Relaxed crystal structures

MnAlSiO5 (Pnnm), relaxed in r2SCAN:
{"group": "Pnnm", "cell": {"a": 8.033, "b": 8.113, "c": 5.633}, "sites": [["Mn", "4e", 0, 0, 0.2427], ["Al", "4g", 0.1233, 0.364, 0], ["Si", "4g", 0.2511, 0.744, 0], ["O", "4g", 0.0733, 0.1384, 0], ["O", "4g", 0.1049, 0.6013, 0], ["O", "4g", 0.4252, 0.6375, 0], ["O", "8h", 0.2488, 0.8555, 0.2384]]}

MgMnAlO4 (Imma), relaxed in r2SCAN:
{"group": "Imma", "cell": {"a": 5.671, "b": 5.734, "c": 8.676}, "sites": [["Mg", "4e", 0, 0.25, 0.6228], ["Al", "4c", 0.25, 0.25, 0.25], ["Mn", "4a", 0, 0, 0], ["O", "8h", 0, 0.0301, 0.2505], ["O", "8i", 0.228, 0.25, 0.0218]]}

La2AlCrO6 (P21/c), relaxed in r2SCAN:
{"group": "P2_1/c", "cell": {"a": 7.694, "b": 5.439, "c": 5.41, "beta": 89.47}, "sites": [["La", "4e", 0.254, 1.001, 0.0062], ["Cr", "2c", 0, 0, 0.5], ["Al", "2d", 0.5, 0, 0.5], ["O", "4e", 0.2562, 0.0426, 0.4991], ["O", "4e", 0.0213, 0.7083, 0.2919], ["O", "4e", 0.4798, 0.7629, 0.2373]]}
